Relaxed structures: MgGa2Te4

The amount of I in MgGa2Te4 was varied, by putting it in place of one Te atom (3-fold site) in cells of 28 and 7 atoms. In each cell the atoms and the lattice relaxed.

MgGa2Te4 (R-3m), relaxed in vdW-DF2 (VASP):
{"group": "R-3m", "cell": {"a": 4.421, "c": 43.412}, "sites": [["Ga", "6c", 0, 0, 0.237], ["Mg", "3a", 0, 0, 0], ["Te", "6c", 0, 0, 0.1247], ["Te", "6c", 0, 0, 0.2981]]}

MgGa2Te4 (R-3m), relaxed in HSE06+D3(BJ) (our DFT code):
{"group": "R-3m", "cell": {"a": 4.162, "c": 40.857}, "sites": [["Ga", "6c", 0, 0, 0.2352], ["Mg", "3a", 0, 0, 0], ["Te", "6c", 0, 0, 0.127], ["Te", "6c", 0, 0, 0.2965]]}

MgGa2Te4 (R-3m), relaxed in optB88-vdW (SIESTA):
{"group": "R-3m", "cell": {"a": 4.294, "c": 42.006}, "sites": [["Ga", "6c", 0, 0, 0.2354], ["Mg", "3a", 0, 0, 0], ["Te", "6c", 0, 0, 0.1272], ["Te", "6c", 0, 0, 0.2971]]}

I substituting for Te (3-fold site) in MgGa2Te4 (R-3m), 6.25% I, relaxed in r2SCAN+D3(BJ) (our DFT code):
{"group": "R3m", "cell": {"a": 8.505, "c": 41.506}, "sites": [["Ga", "3a", 0, 0, 0.2361], ["Ga", "3a", 0, 0, 0.7641], ["Ga", "9b", 0.1667, 0.3334, 0.569], ["Ga", "9b", 0.1809, 0.3619, 0.0969], ["I", "3a", 0, 0, 0.1237], ["Mg", "3a", 0, 0, 0.9987], ["Mg", "9b", 0.1669, 0.3338, 0.333], ["Te", "3a", 0, 0, 0.2972], ["Te", "3a", 0, 0, 0.7032], ["Te", "3a", 0, 0, 0.8744], ["Te", "9b", 0.0006, 0.5003, 0.2969], ["Te", "9b", 0.0007, 0.5004, 0.7031], ["Te", "9b", 0.0008, 0.5004, 0.8746], ["Te", "9b", 0.1677, 0.3353, 0.4605]]}

I substituting for Te (3-fold site) in MgGa2Te4 (R-3m), 6.25% I, relaxed in rVV10 (our DFT code):
{"group": "R3m", "cell": {"a": 8.676, "c": 41.714}, "sites": [["Ga", "3a", 0, 0, 0.2349], ["Ga", "3a", 0, 0, 0.765], ["Ga", "9b", 0.0002, 0.5001, 0.2346], ["Ga", "9b", 0.1808, 0.3616, 0.0978], ["I", "3a", 0, 0, 0.1261], ["Mg", "3a", 0, 0, 0.9981], ["Mg", "9b", 0, 0.5, 0.9998], ["Te", "3a", 0, 0, 0.2974], ["Te", "3a", 0, 0, 0.7029], ["Te", "3a", 0, 0, 0.8727], ["Te", "9b", 0.0004, 0.5002, 0.8728], ["Te", "9b", 0.0013, 0.5007, 0.2971], ["Te", "9b", 0.0016, 0.5008, 0.7029], ["Te", "9b", 0.1684, 0.3368, 0.4626]]}

I substituting for Te (3-fold site) in MgGa2Te4 (R-3m), 6.25% I, relaxed in vdW-DF2 (VASP):
{"group": "R3m", "cell": {"a": 8.914, "c": 43.134}, "sites": [["Ga", "3a", 0, 0, 0.2366], ["Ga", "3a", 0, 0, 0.7636], ["Ga", "9b", 0.0286, 0.5143, 0.2371], ["Ga", "9b", 0.1668, 0.3336, 0.0972], ["I", "3a", 0, 0, 0.8749], ["Mg", "3a", 0, 0, 0.0023], ["Mg", "9b", 0.1667, 0.3334, 0.3336], ["Te", "3a", 0, 0, 0.1253], ["Te", "3a", 0, 0, 0.2981], ["Te", "3a", 0, 0, 0.7016], ["Te", "9b", 0, 0.5, 0.1252], ["Te", "9b", 0.0032, 0.5016, 0.8727], ["Te", "9b", 0.1672, 0.3345, 0.0352], ["Te", "9b", 0.1673, 0.3347, 0.6314]]}

I substituting for Te (3-fold site) in MgGa2Te4 (R-3m), 6.25% I, relaxed in optB88-vdW (SIESTA):
{"group": "R3m", "cell": {"a": 8.664, "c": 41.708}, "sites": [["Ga", "3a", 0, 0, 0.2347], ["Ga", "3a", 0, 0, 0.7652], ["Ga", "9b", 0.0006, 0.5003, 0.2344], ["Ga", "9b", 0.1805, 0.3609, 0.0981], ["I", "3a", 0, 0, 0.127], ["Mg", "3a", 0, 0, 0.9977], ["Mg", "9b", 0.0003, 0.5002, 0.9999], ["Te", "3a", 0, 0, 0.2974], ["Te", "3a", 0, 0, 0.7029], ["Te", "3a", 0, 0, 0.8721], ["Te", "9b", 0.0001, 0.5, 0.8721], ["Te", "9b", 0.0019, 0.501, 0.2971], ["Te", "9b", 0.0023, 0.5011, 0.7028], ["Te", "9b", 0.1687, 0.3374, 0.4633]]}

I substituting for Te (3-fold site) in MgGa2Te4 (R-3m), 25% I, relaxed in r2SCAN+D3(BJ) (our DFT code):
7
Lattice="2.0815 3.6053 0 4.163 0 0 -2.0815 -1.2018 -13.8591" pbc="T T T"
Mg -0.019 1.727 -13.853
Te -0.019 -0.676 -12.02
Ga -0.019 1.727 -10.34
I 2.062 0.526 -8.533
Te 2.062 2.929 -5.185
Ga 4.144 1.727 -4.001
Te 4.144 1.727 -1.451

I substituting for Te (3-fold site) in MgGa2Te4 (R-3m), 25% I, relaxed in rVV10 (our DFT code):
7
Lattice="2.133 3.6944 0 4.2659 0 0 -2.133 -1.2315 -13.8448" pbc="T T T"
Te -0.02 -0.693 -12.016
Ga -0.02 1.77 -10.264
I 2.113 0.539 -8.394
Te 2.113 3.001 -5.275
Ga 4.246 1.77 -4.07
Te 4.246 1.77 -1.448
Mg 2.113 3.001 -0.012

I substituting for Te (3-fold site) in MgGa2Te4 (R-3m), 25% I, relaxed in vdW-DF2 (VASP):
7
Lattice="2.2005 3.8113 0 4.4009 0 0 -2.2005 -1.2704 -14.3481" pbc="T T T"
Te -0.02 -0.715 -12.557
Ga -0.02 1.826 -10.661
I 2.18 0.556 -8.725
Te 2.18 3.096 -5.377
Ga 4.381 1.826 -4.159
Te 4.381 1.826 -1.471
Mg 2.18 3.096 -0.039

I substituting for Te (3-fold site) in MgGa2Te4 (R-3m), 25% I, relaxed in optB88-vdW (SIESTA):
7
Lattice="2.1307 3.6905 0 4.2615 0 0 -2.1307 -1.2302 -13.84" pbc="T T T"
Te -0.02 -0.692 -12.015
Ga -0.02 1.768 -10.254
I 2.111 0.538 -8.39
Te 2.111 2.998 -5.288
Ga 4.242 1.768 -4.068
Te 4.242 1.768 -1.444
Mg 2.111 2.998 -0.005
